Relaxed structures from a DFT study of these cases:
- a 2-atom Cu cluster on W(110), with half a layer of O in threefold hollows (2×1)
- a single Cu adatom on W(110), with half a layer of O in threefold hollows (2×1)
- a 3-atom Cu cluster on W(110), with half a layer of O in threefold hollows (2×1)
- a 4-atom Cu cluster on W(110), with half a layer of O in threefold hollows (2×1)
- a 5-atom Cu cluster on W(110), with half a layer of O in threefold hollows (2×1)
- a 6-atom Cu cluster on W(110), with half a layer of O in threefold hollows (2×1)

They can include metastable forms and reference structures, such as a clean host or a free molecule. Learned potentials proposed many of the starting structures, and made any amorphous part.

A slab (Cu5O8W64), relaxed in RPBE with the first 32 atoms held:
77
Lattice="10.9511 0 0 -3.6504 10.3248 0 0 0 26.4" pbc="T T F"
W 0.913 1.291 2
W 3.65 1.291 2
W 6.388 1.291 2
W 9.126 1.291 2
W 0 3.872 2
W 2.738 3.872 2
W 5.476 3.872 2
W 8.213 3.872 2
W -0.913 6.453 2
W 1.825 6.453 2
W 4.563 6.453 2
W 7.301 6.453 2
W -1.825 9.034 2
W 0.913 9.034 2
W 3.65 9.034 2
W 6.388 9.034 2
W 0 0 4.235
W 2.738 0 4.235
W 5.476 0 4.235
W 8.213 0 4.235
W -0.913 2.581 4.235
W 1.825 2.581 4.235
W 4.563 2.581 4.235
W 7.301 2.581 4.235
W -1.825 5.162 4.235
W 0.913 5.162 4.235
W 3.65 5.162 4.235
W 6.388 5.162 4.235
W -2.738 7.744 4.235
W 0 7.744 4.235
W 2.738 7.744 4.235
W 5.476 7.744 4.235
W 0.903 1.287 6.526
W 3.638 1.302 6.538
W 9.1 1.302 6.485
W -0.006 3.868 6.53
W 2.724 3.89 6.528
W 8.192 3.883 6.487
W -0.916 6.453 6.542
W 1.815 6.463 6.537
W 4.562 6.473 6.537
W 7.285 6.47 6.483
W -1.835 9.029 6.528
W 0.893 9.047 6.527
W 3.638 9.056 6.536
W 6.369 9.051 6.484
W 6.367 1.303 6.564
W 5.461 3.894 6.553
W 10.837 0.078 8.715
W 9.921 2.659 8.716
W 9.033 5.252 8.725
W 8.122 7.826 8.724
W 5.355 0.089 8.847
W 1.788 2.518 8.795
W 7.313 2.567 8.793
W 4.438 2.7 8.796
W 0.9 5.104 8.837
W 6.398 5.162 8.773
W 3.572 5.257 8.834
W 0.016 7.7 8.835
W 5.477 7.731 8.779
W 2.636 7.877 8.76
W -0.94 10.255 8.814
W 4.549 10.313 8.784
O 1.276 0.833 10.008
O 6.849 0.929 10.021
O 0.357 3.398 10.012
O -0.541 6.026 10.012
O 5.116 6.127 10.025
O -1.431 8.59 10.006
O 4.134 8.687 10
O 6.162 3.583 10.135
Cu 2.175 6.277 10.847
Cu 3.718 1.287 10.879
Cu 2.854 3.829 10.927
Cu 5.073 3.159 11.661
Cu 3.295 2.541 13.035

A slab (Cu5O8W64), relaxed in PBEsol with the first 32 atoms held:
77
Lattice="10.9511 0 0 -3.6504 10.3248 0 0 0 26.4" pbc="T T F"
W 0.913 1.291 2
W 3.65 1.291 2
W 6.388 1.291 2
W 9.126 1.291 2
W 0 3.872 2
W 2.738 3.872 2
W 5.476 3.872 2
W 8.213 3.872 2
W -0.913 6.453 2
W 1.825 6.453 2
W 4.563 6.453 2
W 7.301 6.453 2
W -1.825 9.034 2
W 0.913 9.034 2
W 3.65 9.034 2
W 6.388 9.034 2
W 0 0 4.235
W 2.738 0 4.235
W 5.476 0 4.235
W 8.213 0 4.235
W -0.913 2.581 4.235
W 1.825 2.581 4.235
W 4.563 2.581 4.235
W 7.301 2.581 4.235
W -1.825 5.162 4.235
W 0.913 5.162 4.235
W 3.65 5.162 4.235
W 6.388 5.162 4.235
W -2.738 7.744 4.235
W 0 7.744 4.235
W 2.738 7.744 4.235
W 5.476 7.744 4.235
W 9.099 1.304 6.435
W 8.193 3.884 6.436
W 7.287 6.472 6.431
W 6.369 9.053 6.435
W 0.901 1.281 6.463
W 3.637 1.3 6.476
W 6.365 1.308 6.503
W -0.008 3.865 6.468
W 2.722 3.892 6.467
W 5.463 3.902 6.486
W -0.917 6.451 6.483
W 1.815 6.465 6.48
W 4.561 6.481 6.476
W -1.836 9.025 6.466
W 0.894 9.047 6.471
W 3.638 9.066 6.472
W 10.84 0.077 8.615
W 9.924 2.656 8.617
W 9.04 5.25 8.625
W 8.129 7.822 8.622
W 2.648 7.903 8.65
W 5.354 0.105 8.739
W 1.784 2.496 8.666
W 7.312 2.57 8.689
W 4.447 2.724 8.661
W 0.9 5.076 8.719
W 6.4 5.168 8.661
W 3.589 5.277 8.717
W 0.029 7.682 8.726
W 5.478 7.737 8.671
W -0.941 10.231 8.697
W 4.547 10.317 8.677
O 1.304 0.821 9.869
O 6.84 0.933 9.873
O 0.383 3.38 9.873
O -0.518 6.014 9.87
O 5.106 6.125 9.876
O -1.413 8.576 9.857
O 4.141 8.691 9.857
O 6.152 3.59 9.986
Cu 3.589 1.376 10.637
Cu 2.126 6.305 10.608
Cu 2.718 3.9 10.687
Cu 4.901 3.239 11.327
Cu 3.168 2.631 12.675

A slab (Cu6O8W64), relaxed in r2SCAN+rVV10 with the first 32 atoms held:
78
Lattice="10.9511 0 0 -3.6504 10.3248 0 0 0 26.4" pbc="T T F"
W 0.913 1.291 2
W 3.65 1.291 2
W 6.388 1.291 2
W 9.126 1.291 2
W 0 3.872 2
W 2.738 3.872 2
W 5.476 3.872 2
W 8.213 3.872 2
W -0.913 6.453 2
W 1.825 6.453 2
W 4.563 6.453 2
W 7.301 6.453 2
W -1.825 9.034 2
W 0.913 9.034 2
W 3.65 9.034 2
W 6.388 9.034 2
W 0 0 4.235
W 2.738 0 4.235
W 5.476 0 4.235
W 8.213 0 4.235
W -0.913 2.581 4.235
W 1.825 2.581 4.235
W 4.563 2.581 4.235
W 7.301 2.581 4.235
W -1.825 5.162 4.235
W 0.913 5.162 4.235
W 3.65 5.162 4.235
W 6.388 5.162 4.235
W -2.738 7.744 4.235
W 0 7.744 4.235
W 2.738 7.744 4.235
W 5.476 7.744 4.235
W 3.635 1.302 6.448
W 0.893 9.046 6.45
W 0.897 1.309 6.528
W 6.383 1.286 6.485
W 9.122 1.307 6.489
W 0.002 3.895 6.508
W 2.726 3.888 6.452
W 5.473 3.874 6.496
W 8.206 3.886 6.483
W 4.558 6.444 6.487
W -0.913 6.483 6.496
W 1.814 6.47 6.456
W 7.294 6.462 6.48
W 3.639 9.022 6.472
W 6.38 9.048 6.491
W -1.84 9.052 6.524
W 5.38 0.07 8.643
W 4.472 2.663 8.648
W 2.639 7.831 8.644
W 7.3 2.487 8.718
W 1.86 2.55 8.703
W 9.941 2.688 8.719
W 0.94 5.141 8.708
W 3.58 5.238 8.656
W 9.068 5.292 8.683
W 5.491 7.646 8.714
W 0.026 7.716 8.722
W 8.104 7.831 8.718
W 4.519 10.231 8.673
W -0.889 10.307 8.698
W 10.829 0.08 8.775
W 6.456 5.086 8.759
O 6.782 0.814 9.913
O 1.46 0.944 9.925
O 5.877 3.421 9.882
O 5.001 5.987 9.873
O -0.395 6.093 9.902
O 4.098 8.532 9.943
O 0.661 3.543 9.99
O -1.288 8.681 9.97
Cu 8.932 1.311 10.703
Cu 8.485 3.765 10.672
Cu 5.833 9.222 10.809
Cu -2.868 9.143 11.076
Cu -0.373 2.741 11.434
Cu 10.468 0.493 12.294

A slab (Cu6O8W64), relaxed in r2SCAN+rVV10 with the first 32 atoms held:
78
Lattice="10.9511 0 0 -3.6504 10.3248 0 0 0 26.4" pbc="T T F"
W 0.913 1.291 2
W 3.65 1.291 2
W 6.388 1.291 2
W 9.126 1.291 2
W 0 3.872 2
W 2.738 3.872 2
W 5.476 3.872 2
W 8.213 3.872 2
W -0.913 6.453 2
W 1.825 6.453 2
W 4.563 6.453 2
W 7.301 6.453 2
W -1.825 9.034 2
W 0.913 9.034 2
W 3.65 9.034 2
W 6.388 9.034 2
W 0 0 4.235
W 2.738 0 4.235
W 5.476 0 4.235
W 8.213 0 4.235
W -0.913 2.581 4.235
W 1.825 2.581 4.235
W 4.563 2.581 4.235
W 7.301 2.581 4.235
W -1.825 5.162 4.235
W 0.913 5.162 4.235
W 3.65 5.162 4.235
W 6.388 5.162 4.235
W -2.738 7.744 4.235
W 0 7.744 4.235
W 2.738 7.744 4.235
W 5.476 7.744 4.235
W 2.721 3.893 6.448
W 0.895 1.311 6.534
W 3.627 1.306 6.452
W 6.378 1.285 6.47
W 9.122 1.304 6.48
W -0.003 3.892 6.515
W 5.465 3.875 6.485
W 8.207 3.888 6.472
W -0.909 6.48 6.488
W 1.813 6.477 6.451
W 4.556 6.451 6.485
W 7.29 6.455 6.463
W 3.642 9.025 6.477
W 6.375 9.044 6.477
W -1.836 9.058 6.508
W 0.891 9.053 6.453
W 5.361 0.079 8.644
W 4.462 2.673 8.643
W 3.582 5.253 8.646
W 2.637 7.833 8.645
W 7.263 2.497 8.673
W 1.856 2.568 8.716
W 9.906 2.651 8.737
W 6.44 5.108 8.736
W 0.942 5.158 8.703
W 9.064 5.274 8.69
W 0.022 7.731 8.717
W 5.499 7.681 8.726
W 8.124 7.802 8.655
W -0.901 10.311 8.724
W 4.517 10.262 8.665
W 10.803 0.033 8.777
O 6.797 0.835 9.924
O 5.884 3.434 9.89
O 5.005 6.016 9.865
O -0.405 6.105 9.891
O 4.078 8.567 9.937
O 1.513 0.996 9.994
O 0.677 3.597 9.992
O -1.325 8.658 9.956
Cu 8.127 3.93 10.64
Cu 8.658 1.473 10.811
Cu 5.672 9.368 10.891
Cu -3.069 8.785 10.994
Cu -0.087 0.796 11.283
Cu -0.712 3.147 11.311

A slab (Cu6O8W64), relaxed in r2SCAN+rVV10 with the first 32 atoms held:
78
Lattice="10.9511 0 0 -3.6504 10.3248 0 0 0 26.4" pbc="T T F"
W 0.913 1.291 2
W 3.65 1.291 2
W 6.388 1.291 2
W 9.126 1.291 2
W 0 3.872 2
W 2.738 3.872 2
W 5.476 3.872 2
W 8.213 3.872 2
W -0.913 6.453 2
W 1.825 6.453 2
W 4.563 6.453 2
W 7.301 6.453 2
W -1.825 9.034 2
W 0.913 9.034 2
W 3.65 9.034 2
W 6.388 9.034 2
W 0 0 4.235
W 2.738 0 4.235
W 5.476 0 4.235
W 8.213 0 4.235
W -0.913 2.581 4.235
W 1.825 2.581 4.235
W 4.563 2.581 4.235
W 7.301 2.581 4.235
W -1.825 5.162 4.235
W 0.913 5.162 4.235
W 3.65 5.162 4.235
W 6.388 5.162 4.235
W -2.738 7.744 4.235
W 0 7.744 4.235
W 2.738 7.744 4.235
W 5.476 7.744 4.235
W 2.721 3.894 6.448
W 1.813 6.478 6.449
W 0.896 1.311 6.533
W 3.626 1.306 6.453
W 6.378 1.285 6.469
W 9.122 1.304 6.479
W -0.003 3.892 6.514
W 5.465 3.876 6.485
W 8.207 3.888 6.471
W -0.908 6.479 6.488
W 4.557 6.451 6.486
W 7.291 6.454 6.464
W 3.642 9.025 6.476
W 6.375 9.043 6.477
W -1.836 9.057 6.507
W 0.892 9.053 6.453
W 5.36 0.082 8.645
W 4.463 2.674 8.642
W 3.582 5.255 8.646
W 2.638 7.833 8.644
W 7.263 2.499 8.671
W 1.856 2.57 8.714
W 9.908 2.651 8.734
W 6.44 5.109 8.735
W 0.943 5.161 8.702
W 9.066 5.269 8.692
W 0.022 7.731 8.717
W 5.499 7.681 8.726
W 8.124 7.802 8.656
W -0.902 10.312 8.722
W 4.517 10.262 8.665
W 10.804 0.028 8.772
O 6.801 0.837 9.923
O 5.885 3.434 9.892
O 5.007 6.017 9.867
O -0.407 6.107 9.89
O 4.079 8.569 9.937
O 1.521 0.999 9.994
O 0.687 3.604 9.995
O -1.325 8.658 9.955
Cu 8.113 3.934 10.643
Cu 8.652 1.477 10.813
Cu 5.674 9.372 10.89
Cu -3.066 8.794 10.995
Cu -0.088 0.809 11.27
Cu -0.721 3.161 11.3

A slab (Cu6O8W64), relaxed in r2SCAN+rVV10 with the first 32 atoms held:
78
Lattice="10.9511 0 0 -3.6504 10.3248 0 0 0 26.4" pbc="T T F"
W 0.913 1.291 2
W 3.65 1.291 2
W 6.388 1.291 2
W 9.126 1.291 2
W 0 3.872 2
W 2.738 3.872 2
W 5.476 3.872 2
W 8.213 3.872 2
W -0.913 6.453 2
W 1.825 6.453 2
W 4.563 6.453 2
W 7.301 6.453 2
W -1.825 9.034 2
W 0.913 9.034 2
W 3.65 9.034 2
W 6.388 9.034 2
W 0 0 4.235
W 2.738 0 4.235
W 5.476 0 4.235
W 8.213 0 4.235
W -0.913 2.581 4.235
W 1.825 2.581 4.235
W 4.563 2.581 4.235
W 7.301 2.581 4.235
W -1.825 5.162 4.235
W 0.913 5.162 4.235
W 3.65 5.162 4.235
W 6.388 5.162 4.235
W -2.738 7.744 4.235
W 0 7.744 4.235
W 2.738 7.744 4.235
W 5.476 7.744 4.235
W 3.634 1.309 6.444
W 2.714 3.885 6.444
W 1.804 6.465 6.449
W 0.898 9.053 6.444
W 0.905 1.321 6.488
W 6.379 1.281 6.479
W 9.113 1.301 6.482
W -0.024 3.891 6.52
W 5.463 3.861 6.474
W 8.201 3.882 6.489
W 4.559 6.445 6.479
W -0.925 6.483 6.51
W 7.291 6.469 6.482
W 3.646 9.032 6.494
W 6.377 9.049 6.479
W -1.825 9.063 6.496
W 5.399 0.076 8.648
W 4.456 2.651 8.634
W 3.536 5.227 8.638
W 2.645 7.825 8.647
W 10.871 0.132 8.682
W 7.292 2.487 8.71
W 1.823 2.569 8.703
W 0.925 5.144 8.712
W 6.35 5.076 8.699
W 9.005 5.275 8.725
W 5.465 7.648 8.715
W 0.026 7.738 8.696
W 8.113 7.873 8.706
W -0.899 10.322 8.694
W 4.607 10.258 8.749
W 9.919 2.682 8.757
O 6.807 0.83 9.877
O 1.41 0.952 9.884
O 5.882 3.392 9.895
O 0.456 3.511 9.895
O 4.931 5.968 9.896
O 4.055 8.58 9.893
O -0.295 6.14 9.987
O -1.178 8.735 9.988
Cu 8.085 3.995 10.683
Cu 7.245 6.449 10.712
Cu 6.548 8.954 10.658
Cu -1.52 5.818 11.436
Cu -2.282 8.203 11.466
Cu 7.903 6.624 12.985

A slab (Cu6O8W64), relaxed in r2SCAN+rVV10 with the first 32 atoms held:
78
Lattice="10.9511 0 0 -3.6504 10.3248 0 0 0 26.4" pbc="T T F"
W 0.913 1.291 2
W 3.65 1.291 2
W 6.388 1.291 2
W 9.126 1.291 2
W 0 3.872 2
W 2.738 3.872 2
W 5.476 3.872 2
W 8.213 3.872 2
W -0.913 6.453 2
W 1.825 6.453 2
W 4.563 6.453 2
W 7.301 6.453 2
W -1.825 9.034 2
W 0.913 9.034 2
W 3.65 9.034 2
W 6.388 9.034 2
W 0 0 4.235
W 2.738 0 4.235
W 5.476 0 4.235
W 8.213 0 4.235
W -0.913 2.581 4.235
W 1.825 2.581 4.235
W 4.563 2.581 4.235
W 7.301 2.581 4.235
W -1.825 5.162 4.235
W 0.913 5.162 4.235
W 3.65 5.162 4.235
W 6.388 5.162 4.235
W -2.738 7.744 4.235
W 0 7.744 4.235
W 2.738 7.744 4.235
W 5.476 7.744 4.235
W 9.113 1.313 6.445
W 0.901 1.286 6.488
W 3.63 1.304 6.473
W 6.375 1.321 6.482
W -0.023 3.868 6.486
W 2.722 3.873 6.476
W 5.446 3.878 6.495
W 8.181 3.899 6.471
W -0.917 6.446 6.485
W 1.815 6.468 6.468
W 4.55 6.471 6.476
W 7.281 6.452 6.459
W -1.819 9.042 6.498
W 0.912 9.041 6.484
W 6.389 9.05 6.474
W 3.651 9.053 6.479
W 5.374 0.141 8.669
W 8.177 0.051 8.656
W 10.829 0.107 8.712
W 1.789 2.469 8.709
W 7.299 2.581 8.707
W 9.933 2.635 8.65
W 4.424 2.668 8.737
W 0.869 5.067 8.68
W 6.359 5.168 8.725
W 3.527 5.279 8.682
W 9 5.274 8.708
W 0.031 7.671 8.727
W 2.74 7.845 8.727
W 5.514 7.798 8.667
W 8.197 7.784 8.659
W -0.881 10.256 8.741
O 1.375 0.846 9.912
O 6.847 0.944 9.871
O 0.381 3.395 9.89
O -0.472 5.958 9.916
O -1.335 8.597 9.899
O 6.947 8.741 9.915
O 4.251 8.786 9.932
O 5.943 3.375 9.956
Cu 2.734 4.019 10.639
Cu 1.908 6.414 10.674
Cu 6.795 6.541 10.73
Cu 1.307 8.826 10.656
Cu 4.269 6.866 10.789
Cu 5.021 4.753 10.988

A slab (Cu6O8W64), relaxed in RPBE with the first 32 atoms held:
78
Lattice="10.9511 0 0 -3.6504 10.3248 0 0 0 26.4" pbc="T T F"
W 0.913 1.291 2
W 3.65 1.291 2
W 6.388 1.291 2
W 9.126 1.291 2
W 0 3.872 2
W 2.738 3.872 2
W 5.476 3.872 2
W 8.213 3.872 2
W -0.913 6.453 2
W 1.825 6.453 2
W 4.563 6.453 2
W 7.301 6.453 2
W -1.825 9.034 2
W 0.913 9.034 2
W 3.65 9.034 2
W 6.388 9.034 2
W 0 0 4.235
W 2.738 0 4.235
W 5.476 0 4.235
W 8.213 0 4.235
W -0.913 2.581 4.235
W 1.825 2.581 4.235
W 4.563 2.581 4.235
W 7.301 2.581 4.235
W -1.825 5.162 4.235
W 0.913 5.162 4.235
W 3.65 5.162 4.235
W 6.388 5.162 4.235
W -2.738 7.744 4.235
W 0 7.744 4.235
W 2.738 7.744 4.235
W 5.476 7.744 4.235
W 3.624 1.304 6.488
W 6.383 1.286 6.519
W 9.122 1.303 6.542
W 2.718 3.89 6.486
W 5.47 3.873 6.531
W 8.205 3.885 6.521
W -0.912 6.476 6.527
W 1.81 6.474 6.484
W 4.558 6.451 6.531
W 7.288 6.456 6.513
W 3.643 9.027 6.522
W 6.372 9.048 6.537
W 0.89 9.051 6.484
W 0.89 1.305 6.588
W -0.004 3.886 6.557
W -1.839 9.055 6.552
W 5.355 0.077 8.714
W 4.457 2.669 8.714
W 3.577 5.253 8.718
W 2.633 7.83 8.714
W 8.118 7.816 8.748
W 7.264 2.503 8.789
W 1.849 2.568 8.796
W 9.912 2.67 8.832
W 6.43 5.105 8.828
W 0.933 5.158 8.779
W 9.062 5.274 8.764
W 0.015 7.73 8.788
W 5.484 7.682 8.82
W -0.913 10.309 8.798
W 4.509 10.257 8.782
W 10.803 0.04 8.915
O 6.742 0.819 10.039
O 5.845 3.425 10.007
O 4.994 6.009 9.99
O -0.396 6.114 10.007
O 1.52 0.993 10.106
O 0.714 3.61 10.118
O 4.039 8.546 10.065
O -1.293 8.664 10.07
Cu 8.235 3.944 10.821
Cu 8.776 1.455 10.953
Cu 5.667 9.311 11.09
Cu 7.885 8.6 11.221
Cu 0.003 0.663 11.63
Cu -0.577 3.096 11.594

A slab (Cu6O8W64), relaxed in PBEsol with the first 32 atoms held:
78
Lattice="10.9511 0 0 -3.6504 10.3248 0 0 0 26.4" pbc="T T F"
W 0.913 1.291 2
W 3.65 1.291 2
W 6.388 1.291 2
W 9.126 1.291 2
W 0 3.872 2
W 2.738 3.872 2
W 5.476 3.872 2
W 8.213 3.872 2
W -0.913 6.453 2
W 1.825 6.453 2
W 4.563 6.453 2
W 7.301 6.453 2
W -1.825 9.034 2
W 0.913 9.034 2
W 3.65 9.034 2
W 6.388 9.034 2
W 0 0 4.235
W 2.738 0 4.235
W 5.476 0 4.235
W 8.213 0 4.235
W -0.913 2.581 4.235
W 1.825 2.581 4.235
W 4.563 2.581 4.235
W 7.301 2.581 4.235
W -1.825 5.162 4.235
W 0.913 5.162 4.235
W 3.65 5.162 4.235
W 6.388 5.162 4.235
W -2.738 7.744 4.235
W 0 7.744 4.235
W 2.738 7.744 4.235
W 5.476 7.744 4.235
W 3.624 1.308 6.44
W 2.719 3.894 6.437
W 1.811 6.478 6.437
W 0.89 9.054 6.439
W 0.892 1.31 6.522
W 6.378 1.282 6.455
W 9.121 1.303 6.472
W -0.004 3.891 6.501
W 5.467 3.874 6.473
W 8.207 3.887 6.464
W -0.909 6.481 6.471
W 4.557 6.45 6.471
W 7.29 6.453 6.453
W 3.64 9.022 6.461
W 6.374 9.044 6.468
W -1.837 9.058 6.492
W 5.357 0.084 8.621
W 4.46 2.679 8.619
W 3.585 5.26 8.619
W 2.64 7.838 8.622
W 8.13 7.807 8.632
W 4.506 10.254 8.646
W 7.258 2.49 8.655
W 1.85 2.575 8.692
W 9.914 2.66 8.712
W 6.437 5.105 8.715
W 0.938 5.165 8.676
W 9.077 5.285 8.665
W 0.016 7.738 8.69
W 5.492 7.679 8.706
W -0.912 10.315 8.698
W 10.806 0.032 8.755
O 5.013 6.014 9.844
O 6.788 0.828 9.898
O 5.881 3.431 9.861
O -0.392 6.116 9.867
O 4.074 8.559 9.922
O -1.316 8.664 9.935
O 1.53 1.008 9.975
O 0.72 3.624 9.988
Cu 8.167 3.928 10.593
Cu 8.688 1.474 10.76
Cu 5.678 9.376 10.846
Cu -3.068 8.783 10.959
Cu -0.064 0.788 11.256
Cu -0.674 3.135 11.27

A slab (Cu6O8W64), relaxed in RPBE with the first 32 atoms held:
78
Lattice="10.9511 0 0 -3.6504 10.3248 0 0 0 26.4" pbc="T T F"
W 0.913 1.291 2
W 3.65 1.291 2
W 6.388 1.291 2
W 9.126 1.291 2
W 0 3.872 2
W 2.738 3.872 2
W 5.476 3.872 2
W 8.213 3.872 2
W -0.913 6.453 2
W 1.825 6.453 2
W 4.563 6.453 2
W 7.301 6.453 2
W -1.825 9.034 2
W 0.913 9.034 2
W 3.65 9.034 2
W 6.388 9.034 2
W 0 0 4.235
W 2.738 0 4.235
W 5.476 0 4.235
W 8.213 0 4.235
W -0.913 2.581 4.235
W 1.825 2.581 4.235
W 4.563 2.581 4.235
W 7.301 2.581 4.235
W -1.825 5.162 4.235
W 0.913 5.162 4.235
W 3.65 5.162 4.235
W 6.388 5.162 4.235
W -2.738 7.744 4.235
W 0 7.744 4.235
W 2.738 7.744 4.235
W 5.476 7.744 4.235
W 0.903 1.316 6.532
W 3.631 1.307 6.48
W 6.38 1.285 6.526
W 9.11 1.301 6.529
W 2.713 3.885 6.481
W 5.465 3.866 6.52
W 8.2 3.884 6.544
W 4.561 6.448 6.526
W 1.801 6.466 6.487
W 7.291 6.468 6.537
W 3.646 9.034 6.538
W 6.378 9.047 6.53
W -1.827 9.056 6.545
W 0.895 9.053 6.484
W -0.024 3.888 6.564
W -0.929 6.477 6.564
W 5.393 0.087 8.726
W 4.452 2.656 8.709
W 3.528 5.235 8.712
W 2.639 7.83 8.72
W 10.861 0.125 8.767
W 7.278 2.503 8.808
W 1.817 2.57 8.779
W 9.92 2.672 8.845
W 0.917 5.147 8.79
W 6.344 5.085 8.808
W 8.994 5.269 8.837
W 0.017 7.741 8.783
W 5.456 7.664 8.815
W 8.108 7.859 8.817
W -0.907 10.323 8.776
W 4.589 10.269 8.837
O 6.794 0.837 10.009
O 1.417 0.957 10.004
O 5.847 3.4 10.011
O 0.472 3.512 10.016
O 4.904 5.977 10.014
O 4.027 8.585 10.015
O -0.252 6.154 10.12
O -1.157 8.75 10.118
Cu 6.584 8.953 10.84
Cu 8.303 3.864 10.873
Cu 7.37 6.387 10.913
Cu -1.37 5.779 11.717
Cu -2.199 8.226 11.721
Cu 8.017 6.61 13.306

A slab (Cu6O8W64), relaxed in PBEsol with the first 32 atoms held:
78
Lattice="10.9511 0 0 -3.6504 10.3248 0 0 0 26.4" pbc="T T F"
W 0.913 1.291 2
W 3.65 1.291 2
W 6.388 1.291 2
W 9.126 1.291 2
W 0 3.872 2
W 2.738 3.872 2
W 5.476 3.872 2
W 8.213 3.872 2
W -0.913 6.453 2
W 1.825 6.453 2
W 4.563 6.453 2
W 7.301 6.453 2
W -1.825 9.034 2
W 0.913 9.034 2
W 3.65 9.034 2
W 6.388 9.034 2
W 0 0 4.235
W 2.738 0 4.235
W 5.476 0 4.235
W 8.213 0 4.235
W -0.913 2.581 4.235
W 1.825 2.581 4.235
W 4.563 2.581 4.235
W 7.301 2.581 4.235
W -1.825 5.162 4.235
W 0.913 5.162 4.235
W 3.65 5.162 4.235
W 6.388 5.162 4.235
W -2.738 7.744 4.235
W 0 7.744 4.235
W 2.738 7.744 4.235
W 5.476 7.744 4.235
W 3.631 1.309 6.429
W 2.711 3.886 6.431
W 1.801 6.466 6.436
W 0.897 9.054 6.431
W 0.902 1.322 6.471
W 6.379 1.278 6.464
W 9.11 1.301 6.476
W -0.028 3.892 6.505
W 5.461 3.859 6.459
W 8.197 3.882 6.481
W 4.56 6.443 6.467
W -0.928 6.484 6.495
W 7.289 6.469 6.475
W 3.648 9.03 6.481
W 6.377 9.048 6.474
W -1.826 9.063 6.481
W 5.397 0.081 8.622
W 4.454 2.653 8.609
W 3.53 5.23 8.616
W 2.642 7.828 8.623
W 2.743 0.001 8.666
W 10.876 0.147 8.663
W 7.277 2.482 8.69
W 1.814 2.575 8.674
W 9.918 2.69 8.737
W 0.916 5.148 8.687
W 6.338 5.066 8.684
W 9.007 5.29 8.7
W 5.457 7.64 8.702
W 0.02 7.744 8.673
W 8.121 7.883 8.691
W 4.6 10.252 8.731
O 6.81 0.823 9.857
O 1.421 0.96 9.861
O 5.871 3.383 9.875
O 0.462 3.514 9.87
O 4.92 5.959 9.875
O 4.048 8.572 9.87
O -0.276 6.151 9.969
O -1.161 8.749 9.972
Cu 8.116 3.985 10.636
Cu 6.566 8.96 10.615
Cu 7.248 6.443 10.676
Cu -1.516 5.825 11.392
Cu -2.273 8.194 11.425
Cu 7.914 6.623 12.952
